Relaxed surfaces of KInP2 (P212121)

Miller indices refer to the conventional cell with roughly a = 5.6 Å, b = 5.6 Å, c = 14.8 Å. A slab's termination, or an adsorbate's site, needn't be the most stable one. Unless it was free, the lattice is the bulk crystal's, which may come from another functional.

A (001) slab (4 In, 4 K and 8 P atoms), relaxed in r2SCAN:
16
Lattice="5.5212 0 0 0 5.5083 0 0 0 28.9916" pbc="T T F"
K 4.04 3.46 8.022
P 2.774 0.766 9.258
P 1.212 4.715 9.29
In 4.745 0.035 10.771
In 1.977 2.721 10.771
P 3.967 3.541 12.233
P 0.014 1.985 12.26
K 1.289 4.81 13.735
K 4.232 2.056 15.257
P 5.507 4.739 16.731
P 1.554 0.787 16.759
In 0.777 2.789 18.221
In 3.544 5.476 18.221
P 4.31 1.961 19.702
P 2.747 3.52 19.734
K 1.481 0.706 20.969
